Relaxed point defects in NaPrMo2O8 (I-4)

Each is one defect in a periodic cell, named by the atoms that it adds and removes. Nearby atoms may have rearranged, and its site needn't be the most stable one. Unless it was free, the lattice is the bulk crystal's, which may come from another functional.

O in place of one Na atom (Mo10Na4O41Pr5, charge -2, atomic moments summing to 0.9 μB), loosely relaxed in r2SCAN:
60
Lattice="-7.9648 -2.6549 5.7764 -7.9648 -2.6549 -5.7764 2.6549 -7.9648 5.7764" pbc="T T T"
Mo -7.94 -5.393 -2.963
Pr -5.397 -2.705 -2.891
O -7.171 -6.697 -2.049
O -8.757 -4.14 -2.032
O -4.584 -6.696 -1.073
O -6.02 -4.192 -1.104
O -11.426 -4.072 -1.102
O -9.774 -6.615 -0.997
Mo -10.706 -5.39 -0.098
Mo -5.243 -5.393 -0.073
Na -2.633 -2.712 -0.072
Na -7.959 -7.907 -0.01
O -3.898 -4.633 0.809
O -6.555 -6.07 0.936
O -4.067 -9.845 0.98
O -11.954 -6.086 0.966
O -9.581 -4.585 0.952
O -1.244 -0.78 0.98
O -11.884 -8.795 1.88
O -6.589 -8.737 1.871
O -14.65 -7.2 1.871
O -9.357 -7.137 1.878
O -4.055 -7.1 1.853
O -1.258 -3.52 1.854
O -5.997 -3.632 2.017
O -3.795 -1.884 1.981
O -7.968 -2.656 2.248
Pr -7.954 -5.019 2.723
Mo -10.619 -7.967 2.801
Mo -5.336 -7.886 2.812
Pr -2.653 -5.312 2.846
Pr -7.882 -10.574 2.885
Mo -5.036 -2.598 3.023
O -4.514 -9.135 3.742
O -6.106 -6.583 3.727
O -11.323 -11.949 3.807
O -9.803 -9.219 3.763
O -11.435 -6.711 3.759
O -9.914 -3.985 3.816
O -1.051 -6.741 4.045
O -4.265 -3.882 4.031
O -1.846 -9.202 4.673
O -7.252 -9.091 4.671
O -8.693 -6.584 4.699
O -3.506 -6.659 4.782
O 1.861 -6.73 4.779
O -7.169 -3.894 4.778
Na -10.643 -10.567 5.703
Mo -8.032 -7.888 5.698
Mo -2.572 -7.884 5.677
Na -5.317 -5.368 5.765
Mo -7.965 -2.658 5.76
O -9.373 -8.646 6.584
O -3.698 -8.692 6.723
O -6.723 -7.212 6.71
O -1.329 -7.189 6.748
O -9.481 -11.395 7.764
O -7.285 -9.645 7.815
Pr -5.325 -8.259 8.499
Mo -8.246 -10.684 8.814

O in place of one Pr atom (Mo10Na5O41Pr4, charge +1, atomic moments summing to 1.7 μB), loosely relaxed in r2SCAN:
60
Lattice="-7.9648 -2.6549 5.7764 -7.9648 -2.6549 -5.7764 2.6549 -7.9648 5.7764" pbc="T T T"
O -6.629 -4.494 -3.798
Mo -7.884 -5.29 -2.866
Pr -5.284 -2.595 -2.865
O -8.733 -3.956 -2.088
O -7.003 -6.219 -1.645
O -6.024 -8.897 -1.002
O -9.873 -6.568 -1.013
O -11.346 -4.065 -1.022
O -4.634 -7.139 -0.862
O -6.168 -3.769 -0.795
Mo -5.451 -5.247 -0.227
Na -8.059 -7.86 0.001
Mo -10.617 -5.317 0.007
Na -2.613 -2.584 0.083
O -4.086 -4.74 0.736
O -1.214 -0.55 0.739
O -4.076 -9.962 0.973
O -11.892 -6.056 1
O -6.537 -5.928 0.951
O -9.342 -4.575 0.99
O -11.675 -8.908 1.517
O -6.593 -8.651 1.947
O -4.018 -7.255 1.958
O -9.451 -7.136 2.038
O -1.224 -3.489 1.977
O -6.651 -3.444 2.019
O -4.079 -1.81 1.987
Mo -10.75 -8.141 2.75
Pr -2.675 -5.354 2.846
Pr -7.933 -10.561 2.85
Mo -5.306 -7.956 2.941
Pr -7.993 -5.369 2.909
Mo -5.375 -2.664 2.934
O -9.966 -9.428 3.682
O -0.689 -6.529 3.701
O -4.523 -4.002 3.705
O -4.552 -9.297 3.843
O -11.945 -7.206 3.758
O -6.074 -6.626 3.846
O -9.401 -3.522 3.771
O -13.274 -10.614 4.081
O -7.3 -9.066 4.671
O -3.332 -6.859 4.658
O -1.725 -9.245 4.771
O -8.895 -6.668 4.788
O -7.108 -4.147 4.953
Mo -7.808 -2.68 5.567
Na -10.494 -10.721 5.788
Mo -2.52 -7.988 5.762
Mo -8.093 -7.921 5.775
Na -5.327 -5.476 5.838
Na -5.294 -10.422 5.872
O -9.403 -8.732 6.659
O -1.205 -7.19 6.654
O -3.681 -8.84 6.8
O -6.923 -7.09 6.817
O -6.9 -9.704 7.349
O -9.165 -11.449 7.778
Mo -7.87 -10.475 8.543
O -3.571 -9.68 9.935

O in place of one Pr atom (Mo10Na5O41Pr4, charge +3, atomic moments summing to 1.7 μB), loosely relaxed in r2SCAN:
60
Lattice="-7.9648 -2.6549 5.7764 -7.9648 -2.6549 -5.7764 2.6549 -7.9648 5.7764" pbc="T T T"
Pr -5.428 -2.558 -2.841
Mo -7.66 -5.55 -2.719
O -8.775 -4.288 -2.187
O -6.741 -6.269 -1.381
O -9.862 -6.651 -0.984
O -11.35 -4.088 -1.027
O -6.275 -3.635 -0.658
Na -7.852 -7.977 -0.101
Na -2.743 -2.512 -0.062
Mo -10.621 -5.356 -0.013
Mo -5.51 -5.036 0.018
O -1.308 -0.78 0.829
O -4.133 -4.445 0.934
O -9.371 -4.595 0.988
O -4.191 -9.976 1.122
O -11.872 -6.03 1.056
O -6.51 -5.91 1.14
O -11.546 -8.837 1.445
O -6.685 -8.7 1.882
O -4.057 -7.202 1.856
O -4.396 -1.563 2.009
O -14.421 -7.366 2.102
O -0.509 -4.2 2.099
O -6.744 -3.341 2.148
O -9.355 -7.218 2.244
Pr -7.889 -10.676 2.838
Mo -10.686 -8.205 2.807
Mo -5.368 -7.943 2.809
Pr -2.729 -5.332 2.854
Pr -7.995 -5.334 2.988
Mo -5.47 -2.55 3.064
O -9.971 -9.549 3.633
O -4.686 -9.244 3.814
O -6.061 -6.643 3.782
O -0.767 -6.649 3.815
O -4.491 -3.868 3.752
O -9.786 -3.841 3.756
O -11.563 -6.82 3.942
O -12.331 -8.096 4.16
O -11.614 -12.173 4.286
O -7.477 -9.139 4.75
O -3.322 -6.821 4.698
O -7.139 -4.097 4.936
O -2.055 -9.244 4.981
O -8.567 -6.654 5.114
Na -5.188 -5.206 5.706
Mo -7.918 -2.742 5.716
Na -10.607 -10.781 5.826
Na -5.561 -10.58 5.848
Mo -2.628 -7.868 5.895
Mo -8.099 -8.086 5.997
O -5.96 -7.44 6.387
O -9.627 -8.758 6.486
O -1.193 -7.168 6.581
O -4.176 -8.702 6.981
O -7.162 -9.656 7.334
O -5.33 -8.041 7.399
O -9.416 -11.371 7.86
Mo -8.024 -10.56 8.594
O -5.979 -9.431 10.322

O in place of one Pr atom (Mo10Na5O41Pr4, charge -1), loosely relaxed in r2SCAN:
60
Lattice="-7.9648 -2.6549 5.7764 -7.9648 -2.6549 -5.7764 2.6549 -7.9648 5.7764" pbc="T T T"
Pr -5.371 -2.639 -2.862
Mo -7.839 -5.375 -2.766
O -8.803 -4.067 -2.014
O -7.104 -6.364 -1.567
O -9.889 -6.576 -1.03
O -11.358 -4.012 -1.004
O -4.487 -6.38 -0.935
O -6.076 -3.896 -0.915
Na -7.806 -7.992 -0.066
Na -2.769 -2.583 -0.053
Mo -10.621 -5.299 -0.036
Mo -5.309 -5.219 0.027
Na -8.001 -2.709 0.03
Mo -0.052 -0.094 0.022
O -11.882 -6.011 0.983
O -9.357 -4.58 0.977
O -4.049 -4.394 1.02
O -1.316 -0.92 1.001
O -4.173 -9.92 1.101
O -6.47 -6.034 1.122
O -11.574 -8.752 1.53
O -6.644 -8.77 1.898
O -3.994 -7.174 1.906
O -9.22 -7.169 2.023
O -0.889 -3.816 1.999
O -6.727 -3.383 2.036
O -4.298 -1.616 1.977
O -14.504 -7.267 2.066
Pr -7.954 -10.647 2.834
Mo -10.599 -7.988 2.78
Mo -5.327 -7.96 2.79
Pr -2.685 -5.277 2.823
Pr -7.939 -5.309 2.922
Mo -5.414 -2.625 2.973
O -9.871 -9.298 3.713
O -11.425 -6.7 3.712
O -9.841 -3.906 3.736
O -4.61 -9.221 3.798
O -6.05 -6.7 3.79
O -0.798 -6.627 3.762
O -4.497 -3.925 3.796
O -11.443 -12.185 4.115
O -3.366 -6.681 4.726
O -7.311 -9.229 4.753
O 1.817 -6.879 4.824
O -7.219 -4.044 4.853
O -2.148 -9.155 5
O -8.494 -6.758 5.011
Na -10.813 -10.575 5.665
Na -5.296 -5.234 5.777
Mo -2.734 -7.778 5.919
Mo -7.925 -8.122 5.951
O -9.407 -8.798 6.615
O -1.266 -7.135 6.636
O -4.323 -8.638 6.748
O -6.242 -7.304 6.688
O -7.044 -9.787 7.356
O -5.308 -7.952 7.553
O -9.382 -11.397 7.823
Mo -8.017 -10.574 8.593

O in place of one Pr atom (Mo10Na5O41Pr4, charge -3), loosely relaxed in r2SCAN:
60
Lattice="-7.9648 -2.6549 5.7764 -7.9648 -2.6549 -5.7764 2.6549 -7.9648 5.7764" pbc="T T T"
O -6.608 -4.339 -3.722
Pr -5.305 -2.574 -2.875
Mo -7.816 -5.363 -2.842
O -8.75 -4.075 -2.008
O -7.111 -6.299 -1.568
O -11.315 -4.104 -1.022
O -9.882 -6.66 -0.947
O -4.402 -6.321 -0.948
O -6.02 -3.856 -0.874
Na -7.839 -7.997 -0.074
Mo -10.586 -5.346 0
Mo -5.323 -5.226 0.029
Na -2.665 -2.637 -0.041
O -4.075 -9.808 1.006
O -11.895 -6.025 0.982
O -9.296 -4.604 0.96
O -1.23 -0.884 1.002
O -6.494 -6.098 1.084
O -4.088 -4.475 1.084
O -6.593 -8.806 1.918
O -11.625 -8.677 1.934
O -9.31 -7.139 1.936
O -4.046 -7.18 1.983
O -6.641 -3.451 1.979
O -4 -1.882 1.954
O -1.155 -3.606 2.074
Pr -7.919 -10.734 2.832
Mo -5.345 -7.984 2.878
Pr -7.944 -5.301 2.898
Pr -2.64 -5.331 2.89
Mo -5.295 -2.704 2.889
Mo -10.536 -7.886 2.98
O -4.535 -9.225 3.847
O -11.441 -6.561 3.76
O -0.773 -6.609 3.807
O -9.771 -3.998 3.825
O -4.508 -4.013 3.818
O -9.631 -9.204 3.941
O -6.164 -6.761 3.862
O -11.292 -12.171 3.965
O -8.926 -6.789 4.604
O -7.2 -9.44 4.703
O -1.799 -9.134 4.72
O 1.873 -6.909 4.802
O -3.419 -6.662 4.808
O -7.149 -4.041 4.846
Mo -8.334 -8.278 5.466
Na -10.869 -10.645 5.686
Mo -2.58 -7.913 5.774
Mo -7.928 -2.744 5.798
Na -5.292 -10.499 5.863
Na -5.216 -5.314 5.898
O -7.155 -7.518 6.539
O -9.537 -8.889 6.619
O -3.753 -8.746 6.717
O -1.274 -7.199 6.76
O -6.455 -6.738 7.389
O -6.806 -9.968 7.63
O -9.227 -11.412 7.75
Mo -7.947 -10.631 8.715

O in place of one Pr atom (Mo10Na5O41Pr4, charge -5), loosely relaxed in r2SCAN:
60
Lattice="-7.9648 -2.6549 5.7764 -7.9648 -2.6549 -5.7764 2.6549 -7.9648 5.7764" pbc="T T T"
O -6.631 -4.68 -3.483
Pr -5.323 -2.678 -2.934
Mo -7.936 -5.508 -2.572
O -8.858 -3.977 -1.887
O -9.866 -6.522 -1.054
O -11.445 -3.989 -0.988
O -4.589 -6.218 -0.927
O -5.687 -3.547 -0.811
O -7.287 -5.464 -0.576
Na -7.643 -7.92 -0.13
Mo -10.682 -5.29 -0.063
Mo -5.525 -5.147 0.05
Na -2.744 -2.72 -0.032
O -11.951 -6.116 0.848
O -4.032 -10.025 0.901
O -1.286 -0.838 0.876
O -9.494 -4.64 1.065
O -4.175 -4.455 1.201
O -6.195 -6.279 1.465
O -11.677 -8.73 1.715
O -9.186 -7.288 1.837
O -6.659 -3.578 1.832
O -6.519 -8.854 1.865
O -3.825 -7.254 1.943
O -3.982 -1.855 1.904
O -1.344 -3.314 2.089
Mo -5.29 -7.89 2.75
Mo -5.269 -2.801 2.72
Pr -7.872 -10.717 2.84
Mo -10.525 -8.014 2.776
Pr -7.924 -5.412 2.809
Pr -2.601 -5.264 2.809
O 0.569 -4.479 3.473
O -11.328 -6.638 3.576
O -4.506 -9.206 3.679
O -0.818 -6.759 3.725
O -9.721 -3.938 3.74
O -9.822 -9.337 3.764
O -4.496 -3.979 3.814
O -6.083 -6.828 3.936
O -1.747 -9.143 4.565
O -8.815 -6.787 4.61
O -7.209 -9.307 4.711
O 1.954 -6.849 4.714
O -3.363 -6.633 4.72
O -7.189 -4.149 4.764
Na -10.749 -10.603 5.616
Mo -7.992 -8.009 5.644
Mo -2.528 -7.932 5.628
Na -5.26 -10.587 5.684
Mo -7.959 -2.796 5.661
Na -5.287 -5.483 5.814
O -3.71 -8.798 6.539
O -6.812 -7.17 6.554
O -9.301 -8.675 6.668
O -1.245 -7.255 6.657
O -6.871 -9.933 7.47
O -9.272 -11.502 7.617
Mo -7.977 -10.689 8.559
O -3.365 -9.624 9.543

O in place of one Pr atom (Mo10Na5O41Pr4, charge +2, atomic moments summing to 0.9 μB), loosely relaxed in r2SCAN:
60
Lattice="-7.9648 -2.6549 5.7764 -7.9648 -2.6549 -5.7764 2.6549 -7.9648 5.7764" pbc="T T T"
Pr -5.457 -2.538 -2.91
Mo -7.649 -5.545 -2.729
O -8.733 -4.29 -2.132
O -6.72 -6.278 -1.41
O -9.827 -6.664 -0.973
O -11.265 -4.069 -1.009
O -6.274 -3.63 -0.696
Na -7.8 -8.03 -0.146
Na -2.767 -2.491 -0.058
Mo -10.583 -5.36 -0.008
Mo -5.515 -5.017 0.014
Mo -0.067 -0.073 -0.019
O -4.136 -4.431 0.932
O -11.861 -6.016 1.047
O -9.33 -4.604 0.989
O -1.318 -0.915 0.958
O -4.224 -9.903 1.115
O -6.51 -5.925 1.114
O -11.548 -8.816 1.466
O -6.714 -8.7 1.914
O -4.066 -7.172 1.864
O -4.348 -1.549 1.934
O -14.405 -7.368 2.09
O -0.509 -4.205 2.103
O -6.728 -3.369 2.087
O -9.35 -7.192 2.24
Pr -7.873 -10.701 2.825
Mo -10.669 -8.184 2.813
Mo -5.374 -7.942 2.806
Pr -2.731 -5.331 2.86
Pr -7.978 -5.285 3
Mo -5.421 -2.569 2.992
O -9.943 -9.527 3.632
O -9.891 -3.934 3.736
O -4.434 -3.871 3.746
O -4.689 -9.225 3.825
O -0.857 -6.665 3.81
O -6.064 -6.643 3.779
O -11.573 -6.815 3.941
O -11.44 -12.173 4.176
O -12.321 -8.098 4.178
O 1.8 -6.883 4.749
O -3.358 -6.807 4.73
O -7.458 -9.158 4.784
O -2.068 -9.22 4.94
O -7.2 -4.026 4.864
O -8.553 -6.674 5.116
Na -5.233 -5.15 5.695
Na -10.65 -10.79 5.808
Na -5.554 -10.586 5.877
Mo -2.624 -7.865 5.894
Mo -8.096 -8.097 6.014
O -5.943 -7.444 6.401
O -9.63 -8.766 6.483
O -1.195 -7.146 6.569
O -4.166 -8.695 6.998
O -7.15 -9.657 7.393
O -5.316 -8.038 7.41
O -9.416 -11.354 7.817
Mo -8.05 -10.569 8.625

O in place of one Pr atom (Mo10Na5O41Pr4, charge +4, atomic moments summing to 0.8 μB), loosely relaxed in r2SCAN:
60
Lattice="-7.9648 -2.6549 5.7764 -7.9648 -2.6549 -5.7764 2.6549 -7.9648 5.7764" pbc="T T T"
Pr -5.435 -2.563 -2.836
Mo -7.64 -5.562 -2.739
O -8.761 -4.297 -2.227
O -6.751 -6.261 -1.384
O -9.873 -6.652 -1.003
O -11.327 -4.075 -1.024
O -6.258 -3.632 -0.657
Na -7.833 -7.933 -0.083
Na -2.708 -2.539 -0.115
Mo -10.623 -5.364 -0.017
Mo -5.482 -5.024 0.013
O -1.327 -0.77 0.816
O -4.107 -4.425 0.931
O -11.878 -6.048 1.048
O -9.37 -4.613 0.986
O -4.215 -9.998 1.139
O -6.478 -5.894 1.143
O -11.52 -8.926 1.467
O -6.68 -8.672 1.931
O -4.047 -7.216 1.899
O -0.46 -4.239 2.048
O -14.386 -7.4 2.094
O -6.782 -3.277 2.133
O -9.361 -7.217 2.204
Pr -7.863 -10.649 2.842
Mo -10.666 -8.203 2.808
Mo -5.364 -7.929 2.864
Pr -2.744 -5.348 2.869
Pr -7.975 -5.34 2.971
Mo -5.511 -2.489 3.059
O -9.917 -9.504 3.661
O -4.492 -3.793 3.703
O -0.75 -6.651 3.769
O -6.042 -6.608 3.823
O -9.772 -3.839 3.752
O -4.688 -9.242 3.863
O -11.565 -6.832 3.929
O -12.321 -8.111 4.156
O -11.659 -12.204 4.326
O -3.281 -6.859 4.74
O -7.449 -9.095 4.775
O -7.151 -4.11 4.942
O -2.023 -9.258 5.001
O -8.669 -6.656 5.071
Na -5.166 -5.196 5.714
Mo -7.93 -2.743 5.709
Na -10.642 -10.804 5.844
Na -5.617 -10.668 5.756
Mo -2.553 -7.883 5.937
Mo -8.163 -8.047 5.989
O -5.93 -7.518 6.336
O -9.644 -8.797 6.485
O -1.102 -7.143 6.502
O -4.257 -8.654 7.205
O -7.122 -9.672 7.298
O -5.46 -8.155 7.382
O -9.386 -11.397 7.848
O -1.878 -9.333 7.784
Mo -8.002 -10.574 8.579
O -6.039 -9.413 10.329

O in place of one Pr atom (Mo10Na5O41Pr4, charge -2, atomic moments summing to 0.8 μB), loosely relaxed in r2SCAN:
60
Lattice="-7.9648 -2.6549 5.7764 -7.9648 -2.6549 -5.7764 2.6549 -7.9648 5.7764" pbc="T T T"
O -6.632 -4.532 -3.755
Mo -7.932 -5.367 -2.86
Pr -5.319 -2.671 -2.86
O -8.846 -4.105 -1.999
O -7.194 -6.402 -1.706
O -9.942 -6.549 -1.014
O -4.534 -6.396 -0.925
O -11.364 -3.955 -0.93
O -6.091 -3.92 -0.929
Na -7.801 -7.973 -0.027
Mo -10.595 -5.242 -0.002
Mo -5.367 -5.241 0.037
Na -2.68 -2.691 0.024
Mo -0.015 -0.087 0.061
O -4.069 -9.895 1.048
O -11.85 -5.962 1.014
O -9.303 -4.521 0.966
O -6.569 -6.095 1.055
O -4.131 -4.47 1.088
O -1.255 -0.906 1.062
O -11.674 -8.603 1.693
O -1.095 -3.761 1.935
O -6.669 -3.45 1.939
O -6.569 -8.807 2.011
O -4.064 -7.192 1.988
O -9.225 -7.141 2.01
O -3.859 -1.931 2.036
Mo -10.587 -7.947 2.845
Mo -5.307 -2.672 2.825
Pr -7.986 -10.649 2.874
Pr -7.934 -5.289 2.896
Pr -2.76 -5.292 2.925
Mo -5.313 -7.984 2.954
O -9.858 -9.303 3.748
O -9.746 -3.86 3.675
O -11.404 -6.66 3.798
O -4.606 -3.982 3.826
O -4.534 -9.262 3.915
O -6.126 -6.719 3.891
O -0.9 -6.634 3.859
O -1.692 -9.167 4.642
O -7.35 -9.197 4.826
O -3.459 -6.758 4.772
O -8.715 -6.769 4.914
O 1.849 -6.849 4.891
O -7.229 -4.024 4.851
Na -10.875 -10.644 5.636
Mo -2.469 -7.938 5.696
Na -5.238 -5.258 5.801
Mo -8.167 -8.097 5.91
Na -5.263 -10.392 5.98
O -9.608 -8.804 6.591
O -3.462 -8.883 6.736
O -1.195 -7.177 6.676
O -5.603 -7.785 6.932
O -6.748 -7.095 6.908
O -7.176 -9.683 7.465
O -9.379 -11.379 7.751
Mo -8.096 -10.579 8.66
O -3.345 -9.481 9.655

O in place of one Pr atom (Mo10Na5O41Pr4, charge -4, atomic moments summing to 0.8 μB), loosely relaxed in r2SCAN:
60
Lattice="-7.9648 -2.6549 5.7764 -7.9648 -2.6549 -5.7764 2.6549 -7.9648 5.7764" pbc="T T T"
O -6.607 -4.665 -3.631
Pr -5.329 -2.684 -2.922
Mo -7.92 -5.428 -2.694
O -8.753 -3.939 -1.989
O -9.926 -6.534 -1.049
O -4.552 -6.271 -0.954
O -11.367 -3.997 -0.992
O -7.325 -5.673 -0.836
O -5.877 -3.662 -0.819
Na -7.752 -8.02 -0.152
Mo -10.669 -5.301 -0.024
Na -2.667 -2.682 -0.048
Mo -5.403 -5.175 0.057
O -11.961 -6.098 0.884
O -1.277 -0.839 0.916
O -4.057 -9.96 0.962
O -9.397 -4.652 1.018
O -4.07 -4.46 1.075
O -6.262 -6.187 1.343
O -11.666 -8.701 1.717
O -6.54 -8.806 1.862
O -9.211 -7.252 1.886
O -3.875 -7.223 1.926
O -6.641 -3.517 1.87
O -3.976 -1.858 1.942
O -1.306 -3.377 2.043
Pr -7.902 -10.675 2.829
Mo -10.547 -7.993 2.811
Mo -5.284 -7.918 2.769
Pr -2.595 -5.293 2.832
Mo -5.29 -2.738 2.789
Pr -7.931 -5.373 2.858
O 0.612 -4.473 3.495
O -11.373 -6.641 3.642
O -4.512 -9.2 3.725
O -0.834 -6.765 3.747
O -9.744 -3.966 3.745
O -9.82 -9.326 3.775
O -4.527 -4.022 3.753
O -6.077 -6.775 3.869
O -1.766 -9.183 4.597
O -8.818 -6.775 4.642
O -7.204 -9.289 4.695
O 1.918 -6.873 4.736
O -3.381 -6.667 4.723
O -7.185 -4.116 4.801
Na -10.733 -10.623 5.622
Mo -2.528 -7.941 5.647
Na -5.267 -10.503 5.745
Mo -8.012 -8.022 5.657
Mo -7.953 -2.771 5.707
Na -5.309 -5.488 5.84
O -3.687 -8.793 6.595
O -6.819 -7.198 6.561
O -1.228 -7.24 6.647
O -9.304 -8.711 6.685
O -6.873 -9.955 7.482
O -9.25 -11.523 7.626
Mo -7.977 -10.694 8.577
O -3.342 -9.59 9.669

O in place of one Mo atom (Mo9Na5O41Pr5, charge +2), loosely relaxed in r2SCAN:
60
Lattice="-7.9648 -2.6549 5.7764 -7.9648 -2.6549 -5.7764 2.6549 -7.9648 5.7764" pbc="T T T"
O -9.199 -3.265 -4.698
Pr -5.254 -2.852 -3.042
Mo -7.998 -5.296 -2.885
O -7.197 -6.576 -1.952
O -8.716 -3.971 -1.942
O -9.819 -6.499 -1.063
O -11.416 -4.07 -1.03
O -6.037 -4.062 -1.03
O -4.586 -6.614 -0.934
Na -8.025 -7.917 -0.082
Mo -10.627 -5.306 -0.038
Mo -5.377 -5.343 0
Na -2.574 -2.752 0.024
Na -8.04 -2.704 0.069
O -3.965 -9.906 0.921
O -11.834 -6.156 0.934
O -6.68 -6.088 0.967
O -9.4 -4.541 0.99
O -4.115 -4.683 1.066
O -14.689 -7.221 1.896
O -9.302 -7.244 1.939
O -6.621 -3.454 1.884
O -4.055 -1.894 1.907
O -11.862 -8.79 2.016
O -1.328 -3.404 1.953
O -6.26 -8.558 2.083
O -4.355 -7.29 2.218
O -5.489 -7.717 2.786
Pr -8.071 -5.274 2.841
Mo -5.345 -2.668 2.846
Pr -7.989 -10.667 2.938
Mo -10.572 -7.992 2.932
Pr -2.668 -5.234 2.932
O -6.095 -6.883 3.653
O -4.578 -3.933 3.823
O -9.785 -9.271 3.884
O -1.009 -6.79 3.883
O -11.355 -6.696 3.851
O -9.973 -3.963 3.857
O -3.315 -8.869 4.048
O -2.071 -9.235 4.663
O -8.632 -6.762 4.735
O -7.314 -3.941 4.737
O -7.162 -9.313 4.821
O 1.859 -6.661 4.838
O -3.485 -6.327 5.029
Na -10.621 -10.701 5.699
Mo -13.262 -13.249 5.763
Mo -7.965 -8.041 5.776
Mo -2.807 -7.743 5.781
Na -5.4 -5.22 5.787
O -3.981 -8.603 6.74
O -6.716 -7.252 6.743
O -1.407 -7.26 6.733
O -9.263 -8.718 6.799
O -9.272 -11.468 7.658
O -6.773 -9.824 7.801
Mo -8.077 -10.646 8.671
Pr -5.373 -7.958 8.702
O -3.499 -9.356 9.554

O in place of one Mo atom (Mo9Na5O41Pr5, charge -2, atomic moments summing to 1.7 μB), loosely relaxed in r2SCAN:
60
Lattice="-7.9648 -2.6549 5.7764 -7.9648 -2.6549 -5.7764 2.6549 -7.9648 5.7764" pbc="T T T"
Mo -7.938 -5.266 -3.017
Pr -5.352 -2.515 -2.884
O -8.732 -3.99 -2.065
O -7.192 -6.505 -2.004
O -9.931 -6.545 -1.001
O -4.56 -6.54 -1.038
O -11.366 -4.001 -0.963
O -6.043 -4.017 -0.986
Na -2.611 -2.734 -0.1
Na -8.007 -7.989 0.036
Mo -10.604 -5.269 0.022
Mo -5.284 -5.278 -0.004
Na -7.947 -2.666 -0.017
O -1.045 -1.123 0.831
O -6.626 -6.021 0.876
O -9.258 -4.588 0.933
O -4.069 -4.412 0.964
O -11.857 -5.984 1.059
O -4.064 -9.322 1.524
O -11.921 -8.741 1.939
O -14.523 -7.168 1.947
O -9.362 -7.175 1.928
O -4.096 -6.845 1.88
O -1.271 -3.492 1.9
O -6.666 -8.857 1.952
O -6.631 -3.446 2.024
O -4.053 -1.847 2.052
Mo -5.128 -8.189 2.652
Pr -7.944 -10.611 2.845
Mo -10.631 -7.979 2.884
Pr -7.848 -5.453 2.891
Pr -2.698 -5.284 2.872
Mo -5.376 -2.615 2.963
O -6.047 -6.826 3.6
O -9.706 -4.045 3.729
O -9.841 -9.292 3.787
O -11.401 -6.716 3.849
O -0.891 -6.619 3.818
O -4.63 -3.906 3.917
O -4.458 -9.105 4.053
O 1.211 -6.697 4.367
O -8.708 -6.816 4.712
O -7.249 -9.341 4.811
O -1.85 -9.227 4.856
O -3.395 -6.641 4.853
O -7.349 -4.095 5.086
Mo -7.952 -8.032 5.76
Mo -2.677 -7.959 5.781
Na -5.304 -5.345 5.8
O -8.081 -3.207 5.786
Na -10.714 -10.608 5.892
O -9.259 -8.707 6.727
O -6.698 -7.215 6.742
O -1.414 -7.217 6.786
O -3.887 -8.712 6.855
O -6.67 -9.848 7.57
O -9.134 -11.322 7.891
Pr -5.389 -7.974 8.678
Mo -7.766 -10.562 8.772
O -3.573 -9.349 9.687

O in place of one Mo atom (Mo9Na5O41Pr5, charge -4), loosely relaxed in r2SCAN:
60
Lattice="-7.9648 -2.6549 5.7764 -7.9648 -2.6549 -5.7764 2.6549 -7.9648 5.7764" pbc="T T T"
O -6.682 -4.523 -3.787
Mo -7.942 -5.313 -2.834
Pr -5.32 -2.635 -2.667
O -7.218 -6.693 -1.994
O -8.687 -4.011 -1.873
O -9.932 -6.52 -1.056
O -5.821 -4.294 -0.979
O -11.371 -3.991 -0.958
Na -8.085 -8.001 -0.023
Mo -15.803 -5.34 0
Mo -10.654 -5.292 0.004
Na -2.607 -2.597 -0.016
Na -7.924 -2.705 0.061
Mo -5.078 -5.533 0.191
O -6.612 -6.074 0.89
O -11.962 -6.016 0.946
O -3.971 -9.878 1.017
O -9.349 -4.596 0.989
O -4.161 -4.15 1.076
O -1.164 -0.632 1.056
O -3.96 -6.613 1.341
O -9.565 -7.18 1.781
O -12.05 -8.69 1.908
O -6.715 -3.494 1.969
O -1.281 -3.338 1.954
O -3.95 -1.814 2.039
O -7.285 -8.371 2.219
Pr -2.715 -5.317 2.722
Mo -10.726 -7.985 2.84
Pr -7.94 -5.487 2.833
Mo -5.305 -2.719 2.764
Pr -7.963 -10.55 2.856
O -6.05 -8.016 2.928
O -9.839 -9.26 3.722
O -11.342 -6.624 3.786
O -0.763 -6.578 3.784
O -9.627 -3.969 3.822
O -4.582 -3.985 3.774
O -6.424 -7.049 3.964
O -3.888 -9.346 4.518
O -12.408 -9.231 4.58
O -1.429 -9.064 4.609
O -3.407 -6.66 4.748
O -8.801 -6.678 4.77
O 1.982 -6.73 4.81
O -7.243 -9.427 4.9
O -7.152 -4.063 4.884
Mo -2.79 -8.129 5.544
Mo -7.837 -7.931 5.642
Na -10.603 -10.588 5.748
Na -5.26 -5.371 5.721
O -1.499 -7.362 6.629
O -9.115 -8.576 6.697
O -6.621 -7.207 6.723
O -3.765 -8.743 6.99
O -9.181 -11.385 7.714
O -6.71 -9.866 7.836
Pr -5.268 -8.013 8.656
Mo -7.979 -10.665 8.801
O -3.434 -9.518 9.642
